Relaxed structures from a DFT study of an adatom of Ag on free-standing monolayer 2H-MoS2

They can include metastable forms and reference structures, such as a clean host or a free molecule. Learned potentials proposed many of the starting structures, and made any amorphous part.

A slab (AgMo36S72, net moment 1 μB), relaxed in HSE06:
109
Lattice="18.902 0 0 -9.451 16.3696 0 0 0 19" pbc="T T F"
S 0 1.813 6.879
S 3.151 1.817 6.871
S 6.301 1.819 6.867
S 9.451 1.818 6.865
S 12.602 1.819 6.867
S 15.751 1.817 6.871
S -1.574 4.543 6.871
S 1.575 4.543 6.871
S 4.725 4.547 6.867
S 7.876 4.547 6.865
S 11.027 4.547 6.865
S 14.177 4.547 6.867
S -3.15 7.275 6.868
S 0 7.274 6.869
S 3.15 7.275 6.868
S 6.3 7.276 6.867
S 9.451 7.275 6.867
S 12.602 7.276 6.867
S -4.728 10.006 6.871
S -1.576 10.004 6.869
S 1.576 10.004 6.869
S 4.728 10.006 6.871
S 7.878 10.004 6.871
S 11.024 10.004 6.871
S -6.305 12.734 6.879
S -3.153 12.733 6.871
S 0 12.731 6.868
S 3.154 12.733 6.871
S 6.306 12.734 6.879
S 9.451 12.736 6.881
S -7.88 15.458 6.881
S -4.727 15.461 6.871
S -1.575 15.459 6.867
S 1.576 15.459 6.867
S 4.727 15.461 6.871
S 7.88 15.458 6.881
Mo 3.154 0.001 8.417
Mo 6.303 0.001 8.416
Mo 9.451 0 8.414
Mo 12.599 0.001 8.415
Mo 15.749 0.002 8.417
Mo 1.578 2.726 8.422
Mo 4.728 2.73 8.416
Mo 7.877 2.728 8.413
Mo 11.026 2.728 8.413
Mo 14.175 2.73 8.415
Mo 17.324 2.726 8.422
Mo -3.151 5.456 8.416
Mo 0 5.456 8.418
Mo 3.151 5.456 8.416
Mo 6.301 5.456 8.414
Mo 9.451 5.455 8.413
Mo 12.601 5.456 8.414
Mo -4.725 8.184 8.416
Mo -1.575 8.184 8.416
Mo 1.575 8.184 8.416
Mo 4.726 8.184 8.416
Mo 7.876 8.182 8.416
Mo 11.027 8.182 8.416
Mo -3.15 10.913 8.418
Mo 0 10.913 8.416
Mo 3.151 10.913 8.418
Mo 6.304 10.912 8.422
Mo 9.451 10.909 8.417
Mo 12.599 10.912 8.422
Mo -7.878 13.643 8.435
Mo -4.726 13.644 8.422
Mo -1.575 13.641 8.416
Mo 1.575 13.641 8.416
Mo 4.726 13.644 8.422
Mo 7.879 13.643 8.435
Mo -9.451 16.366 8.434
S 0 1.826 9.974
S 3.157 1.822 9.968
S 6.304 1.82 9.962
S 9.451 1.819 9.961
S 12.599 1.82 9.962
S 15.745 1.822 9.968
S -1.576 4.548 9.965
S 1.577 4.548 9.965
S 4.727 4.548 9.963
S 7.877 4.546 9.961
S 11.026 4.546 9.961
S 14.175 4.548 9.963
S -3.15 7.275 9.963
S 0 7.276 9.964
S 3.151 7.275 9.963
S 6.301 7.273 9.963
S 9.451 7.272 9.962
S 12.602 7.273 9.963
S -4.725 10.001 9.965
S -1.574 10.003 9.964
S 1.575 10.003 9.964
S 4.725 10.001 9.965
S 7.876 9.996 9.968
S 11.026 9.996 9.968
S -6.294 12.728 9.974
S -3.148 12.732 9.965
S 0 12.732 9.963
S 3.149 12.732 9.965
S 6.294 12.728 9.974
S 9.451 12.738 9.99
S -7.881 15.457 9.989
S -4.719 15.464 9.968
S -1.573 15.461 9.963
S 1.574 15.461 9.963
S 4.72 15.464 9.968
S 7.882 15.457 9.989
Ag 9.451 14.55 12.135

A slab (AgMo36S72, charge -1, net moment 2 μB), relaxed in HSE06:
109
Lattice="18.902 0 0 -9.451 16.3696 0 0 0 19" pbc="T T F"
S 6.302 1.819 6.849
S 9.45 1.818 6.847
S 12.602 1.817 6.848
S 4.724 4.547 6.848
S 7.876 4.546 6.846
S 11.028 4.548 6.847
S 14.176 4.548 6.848
S -3.149 7.276 6.85
S 3.15 7.274 6.849
S 6.301 7.276 6.848
S 9.45 7.276 6.849
S 12.602 7.275 6.849
S -1.575 15.458 6.849
S 1.576 15.46 6.849
S 0 1.814 6.859
S 3.152 1.816 6.853
S 15.753 1.819 6.852
S -1.574 4.543 6.852
S 1.576 4.544 6.852
S -0.001 7.275 6.85
S -4.729 10.006 6.853
S -1.576 10.003 6.851
S 1.576 10.005 6.85
S 4.727 10.006 6.853
S 7.877 10.002 6.853
S 11.025 10.005 6.853
S -6.305 12.733 6.86
S -3.153 12.734 6.854
S -0.001 12.732 6.85
S 3.153 12.732 6.853
S 6.306 12.735 6.859
S 9.45 12.735 6.863
S -7.877 15.46 6.862
S -4.728 15.462 6.854
S 4.726 15.461 6.853
S 7.879 15.457 6.862
Mo 0.001 -0.002 8.412
Mo 3.155 0.003 8.398
Mo 6.303 0 8.395
Mo 9.451 0 8.393
Mo 12.6 0 8.395
Mo 15.748 0.003 8.397
Mo 1.578 2.726 8.4
Mo 4.728 2.73 8.395
Mo 7.877 2.728 8.392
Mo 11.026 2.728 8.392
Mo 14.175 2.73 8.394
Mo 17.325 2.727 8.4
Mo -3.15 5.457 8.395
Mo 0 5.456 8.396
Mo 3.151 5.456 8.394
Mo 6.301 5.456 8.392
Mo 9.451 5.455 8.392
Mo 12.601 5.456 8.393
Mo -4.726 8.185 8.395
Mo -1.575 8.185 8.395
Mo 1.575 8.185 8.395
Mo 4.726 8.184 8.395
Mo 7.875 8.182 8.395
Mo 11.026 8.183 8.395
Mo -3.151 10.913 8.397
Mo 0 10.913 8.395
Mo 3.15 10.913 8.396
Mo 6.303 10.912 8.4
Mo 9.451 10.908 8.398
Mo 12.598 10.912 8.401
Mo -7.877 13.643 8.412
Mo -4.726 13.645 8.401
Mo -1.575 13.641 8.396
Mo 1.575 13.642 8.395
Mo 4.726 13.643 8.4
Mo 7.876 13.642 8.412
S 3.157 1.822 9.945
S 6.305 1.821 9.939
S 9.451 1.82 9.937
S 12.599 1.819 9.938
S 15.747 1.823 9.944
S -1.576 4.548 9.941
S 1.578 4.549 9.941
S 4.726 4.549 9.939
S 7.877 4.545 9.937
S 11.027 4.547 9.937
S 14.174 4.549 9.939
S -3.149 7.276 9.94
S -0.001 7.276 9.94
S 3.151 7.274 9.939
S 6.301 7.274 9.939
S 9.45 7.272 9.938
S 12.602 7.272 9.939
S -4.726 10.002 9.942
S -1.574 10.002 9.941
S 1.575 10.004 9.94
S 4.723 10.002 9.941
S 7.875 9.995 9.944
S 11.027 9.997 9.945
S -3.148 12.733 9.942
S -0.001 12.732 9.94
S 3.149 12.731 9.941
S -4.72 15.464 9.945
S -1.573 15.46 9.94
S 1.574 15.461 9.94
S 4.719 15.463 9.944
S -0.001 1.826 9.95
S -6.295 12.728 9.951
S 6.295 12.729 9.951
S 9.449 12.736 9.961
S -7.878 15.46 9.961
S 7.879 15.457 9.961
Ag 9.461 14.549 12.154

A slab (AgMo36S72, charge +1), relaxed in rev-vdW-DF2:
109
Lattice="19.0201 0 0 -9.5101 16.4719 0 0 0 19" pbc="T T F"
S 0.001 1.835 6.97
S 3.177 1.829 6.976
S 6.342 1.831 6.972
S 9.51 1.832 6.97
S 12.678 1.831 6.972
S 15.844 1.829 6.976
S -1.587 4.574 6.969
S 1.587 4.574 6.969
S 4.758 4.574 6.97
S 7.927 4.574 6.97
S 11.094 4.575 6.97
S 14.262 4.575 6.97
S -3.173 7.32 6.967
S -0.001 7.32 6.965
S 3.172 7.319 6.967
S 6.342 7.318 6.97
S 9.51 7.318 6.973
S 12.678 7.319 6.971
S -4.758 10.065 6.97
S -1.587 10.067 6.966
S 1.585 10.066 6.965
S 4.757 10.065 6.969
S 7.929 10.061 6.976
S 11.091 10.061 6.977
S -6.336 12.809 6.971
S -3.171 12.814 6.97
S 0 12.814 6.967
S 3.17 12.814 6.969
S 6.336 12.809 6.969
S 9.51 12.799 6.979
S -7.914 15.563 6.979
S -4.752 15.562 6.977
S -1.584 15.56 6.97
S 1.584 15.56 6.97
S 4.753 15.563 6.976
S 7.914 15.563 6.979
Mo 0 0.007 8.535
Mo 6.345 0.002 8.543
Mo 9.51 0.002 8.539
Mo 12.675 0.002 8.542
Mo -1.586 2.746 8.541
Mo 1.587 2.745 8.541
Mo 4.76 2.748 8.543
Mo 7.927 2.746 8.54
Mo 11.094 2.746 8.54
Mo 14.261 2.748 8.543
Mo -3.172 5.491 8.537
Mo 0 5.49 8.535
Mo 3.172 5.49 8.537
Mo 6.342 5.489 8.539
Mo 9.51 5.489 8.54
Mo 12.679 5.49 8.539
Mo -4.756 8.234 8.538
Mo -1.586 8.236 8.534
Mo 1.585 8.235 8.533
Mo 4.756 8.234 8.537
Mo 7.924 8.23 8.542
Mo 11.095 8.231 8.544
Mo -6.341 10.98 8.542
Mo -3.171 10.982 8.536
Mo 0 10.982 8.533
Mo 3.17 10.981 8.535
Mo 6.34 10.98 8.54
Mo -7.919 13.723 8.536
Mo -4.754 13.728 8.542
Mo -1.584 13.728 8.537
Mo 1.584 13.728 8.537
Mo 4.754 13.728 8.54
Mo 7.918 13.723 8.535
Mo 3.184 0.008 8.554
Mo 15.837 0.008 8.553
Mo 9.509 10.966 8.554
S 0.001 1.835 10.107
S 3.177 1.843 10.113
S 6.346 1.833 10.111
S 9.51 1.831 10.109
S 12.675 1.833 10.111
S 15.844 1.843 10.112
S -1.585 4.58 10.106
S 1.586 4.58 10.105
S 4.757 4.58 10.108
S 7.926 4.575 10.108
S 11.095 4.575 10.109
S 14.264 4.58 10.108
S -3.169 7.321 10.105
S 0 7.322 10.102
S 3.169 7.321 10.103
S 6.337 7.317 10.108
S 9.509 7.315 10.111
S 12.683 7.317 10.109
S -4.752 10.064 10.107
S -1.584 10.066 10.102
S 1.584 10.065 10.101
S 4.751 10.063 10.105
S 7.916 10.054 10.112
S 11.102 10.054 10.113
S -6.336 12.809 10.108
S -3.166 12.81 10.106
S 0 12.81 10.104
S 3.166 12.81 10.105
S 6.335 12.808 10.106
S 9.51 12.815 10.101
S -7.929 15.555 10.101
S -4.741 15.556 10.113
S -1.58 15.556 10.108
S 1.58 15.556 10.108
S 4.741 15.555 10.112
S 7.928 15.555 10.101
Ag 9.511 14.638 12.035

A slab (AgMo36S72, net moment 1 μB), relaxed in rev-vdW-DF2:
109
Lattice="19.0201 0 0 -9.5101 16.4719 0 0 0 19" pbc="T T F"
S 0 1.826 6.897
S 3.171 1.829 6.89
S 6.34 1.83 6.887
S 9.51 1.829 6.885
S 12.68 1.831 6.886
S 15.85 1.83 6.889
S -1.584 4.573 6.891
S 1.584 4.572 6.891
S 4.755 4.576 6.886
S 7.925 4.575 6.884
S 11.095 4.576 6.885
S 14.266 4.577 6.886
S -3.17 7.322 6.889
S 0 7.321 6.889
S 3.17 7.321 6.888
S 6.339 7.321 6.886
S 9.51 7.32 6.886
S 12.681 7.322 6.887
S -4.758 10.069 6.892
S -1.586 10.067 6.89
S 1.585 10.067 6.889
S 4.757 10.069 6.891
S 7.926 10.065 6.889
S 11.094 10.065 6.89
S -6.345 12.814 6.898
S -3.174 12.813 6.892
S 0 12.811 6.889
S 3.173 12.813 6.891
S 6.344 12.814 6.896
S 9.51 12.815 6.899
S -7.928 15.555 6.898
S -4.755 15.558 6.89
S -1.585 15.556 6.887
S 1.585 15.556 6.887
S 4.756 15.558 6.889
S 7.928 15.556 6.897
Mo 3.174 0.003 8.456
Mo 6.343 0.001 8.456
Mo 9.51 0 8.454
Mo 12.678 0.001 8.455
Mo 15.847 0.003 8.455
Mo 1.588 2.743 8.461
Mo 4.757 2.747 8.455
Mo 7.926 2.745 8.453
Mo 11.094 2.746 8.453
Mo 14.263 2.748 8.455
Mo 17.433 2.744 8.461
Mo -3.17 5.491 8.456
Mo 0 5.491 8.458
Mo 3.171 5.49 8.456
Mo 6.341 5.49 8.453
Mo 9.51 5.489 8.452
Mo 12.68 5.491 8.454
Mo -4.756 8.236 8.457
Mo -1.585 8.236 8.457
Mo 1.585 8.236 8.456
Mo 4.756 8.235 8.455
Mo 7.924 8.233 8.455
Mo 11.095 8.233 8.455
Mo -3.171 10.982 8.459
Mo 0 10.982 8.457
Mo 3.17 10.982 8.458
Mo 6.344 10.981 8.46
Mo 9.51 10.976 8.455
Mo 12.676 10.981 8.462
Mo -7.928 13.729 8.472
Mo -4.756 13.73 8.462
Mo -1.585 13.727 8.457
Mo 1.585 13.727 8.456
Mo 4.756 13.73 8.461
Mo 7.927 13.73 8.471
Mo -9.511 16.47 8.471
S 0 1.836 10.035
S 3.176 1.834 10.028
S 6.343 1.832 10.022
S 9.51 1.831 10.021
S 12.678 1.832 10.021
S 15.844 1.834 10.027
S -1.586 4.577 10.025
S 1.587 4.577 10.025
S 4.757 4.577 10.023
S 7.926 4.575 10.021
S 11.094 4.575 10.021
S 14.263 4.577 10.023
S -3.171 7.321 10.024
S 0 7.322 10.025
S 3.17 7.321 10.023
S 6.34 7.319 10.023
S 9.51 7.317 10.021
S 12.68 7.319 10.024
S -4.756 10.065 10.026
S -1.585 10.066 10.026
S 1.585 10.066 10.025
S 4.755 10.065 10.024
S 7.925 10.059 10.027
S 11.094 10.059 10.028
S -6.336 12.809 10.035
S -3.169 12.813 10.027
S 0 12.812 10.024
S 3.169 12.812 10.025
S 6.335 12.809 10.034
S 9.509 12.817 10.045
S -7.93 15.555 10.045
S -4.749 15.561 10.029
S -1.583 15.558 10.024
S 1.584 15.558 10.024
S 4.75 15.561 10.027
S 7.929 15.555 10.045
Ag 9.506 14.645 12.116

A slab (AgMo36S72, charge -1), relaxed in rev-vdW-DF2:
109
Lattice="19.0201 0 0 -9.5101 16.4719 0 0 0 19" pbc="T T F"
S 0 1.816 6.879
S 3.169 1.825 6.861
S 6.339 1.83 6.857
S 9.51 1.83 6.854
S 12.681 1.83 6.857
S 15.851 1.825 6.861
S -1.582 4.568 6.867
S 1.582 4.568 6.867
S 4.752 4.577 6.857
S 7.924 4.576 6.854
S 11.096 4.576 6.854
S 14.268 4.577 6.857
S -3.169 7.322 6.863
S 0 7.321 6.864
S 3.169 7.322 6.863
S 6.338 7.323 6.857
S 9.51 7.322 6.857
S 12.683 7.323 6.857
S -4.76 10.073 6.867
S -1.585 10.067 6.864
S 1.585 10.067 6.864
S 4.76 10.073 6.867
S 7.929 10.07 6.862
S 11.091 10.07 6.862
S -6.353 12.819 6.88
S -3.178 12.813 6.867
S 0 12.81 6.863
S 3.179 12.813 6.867
S 6.353 12.819 6.88
S 9.51 12.831 6.873
S -7.942 15.547 6.873
S 7.942 15.547 6.873
S -4.76 15.559 6.861
S -1.586 15.554 6.857
S 1.586 15.554 6.857
S 4.76 15.559 6.861
Mo 6.343 0.001 8.424
Mo 9.51 0 8.424
Mo 12.677 0.001 8.425
Mo 1.59 2.738 8.437
Mo 4.757 2.748 8.424
Mo 7.926 2.746 8.421
Mo 11.094 2.746 8.421
Mo 14.263 2.748 8.424
Mo 17.43 2.738 8.437
Mo -3.169 5.49 8.429
Mo 0 5.492 8.433
Mo 3.169 5.49 8.429
Mo 6.34 5.491 8.424
Mo 9.51 5.49 8.422
Mo 12.68 5.491 8.424
Mo -4.755 8.237 8.429
Mo -1.584 8.237 8.432
Mo 1.584 8.237 8.432
Mo 4.755 8.237 8.429
Mo 7.924 8.233 8.425
Mo 11.096 8.233 8.425
Mo -3.169 10.981 8.434
Mo 0 10.981 8.432
Mo 3.169 10.981 8.434
Mo 6.35 10.981 8.437
Mo 9.51 10.99 8.421
Mo 12.671 10.981 8.437
Mo -4.759 13.735 8.437
Mo -1.586 13.727 8.429
Mo 1.586 13.727 8.429
Mo 4.76 13.735 8.437
Mo -6.348 16.468 8.421
Mo 6.347 16.468 8.421
Mo 7.937 13.734 8.465
Mo 11.083 13.734 8.464
Mo 9.51 16.458 8.464
S 0 1.839 10.018
S 3.179 1.827 10.002
S 6.343 1.832 9.989
S 9.51 1.833 9.991
S 12.678 1.832 9.989
S 15.842 1.827 10.002
S -1.587 4.573 9.998
S 1.587 4.573 9.998
S 4.756 4.575 9.995
S 7.928 4.574 9.991
S 11.093 4.574 9.991
S 14.264 4.575 9.995
S -3.171 7.321 9.996
S 0 7.323 10.002
S 3.171 7.32 9.996
S 6.341 7.32 9.995
S 9.51 7.318 9.989
S 12.679 7.32 9.995
S -4.758 10.066 9.999
S -1.584 10.066 10.002
S 1.584 10.066 10.002
S 4.758 10.066 9.999
S 7.932 10.061 10.002
S 11.088 10.061 10.002
S -6.333 12.808 10.018
S -3.171 12.815 9.999
S 0 12.813 9.996
S 3.171 12.815 9.999
S 6.333 12.808 10.018
S -4.754 15.566 10.002
S -1.585 15.559 9.995
S 1.585 15.559 9.995
S 4.754 15.566 10.002
S 9.511 12.828 10.054
S -7.938 15.55 10.054
S 7.939 15.55 10.054
Ag 9.493 14.627 12.146
